Relaxed structures from a DFT study of the gas-phase oxidative addition PtCl2(CO)2 + NH3 → PtH(NH2)Cl2(CO)2

They can include metastable forms and fragments. Learned potentials proposed many of the starting structures.

A free molecule (2 C, 2 Cl, 3 H, 1 N, 2 O and 1 Pt atoms, singlet), relaxed in ωB97X-D3(BJ):
11
pbc="F F F"
Pt -0.326 -0.005 0.04
C -1.872 -0.992 -0.76
O -2.794 -1.5 -1.156
C 1.319 -0.921 -1.135
O 2.275 -1.257 -1.617
Cl -0.116 -1.609 1.699
Cl -0.57 1.704 -1.506
H -1.291 0.751 0.957
N 1.187 1.004 0.869
H 1.015 1.997 0.738
H 1.173 0.827 1.87
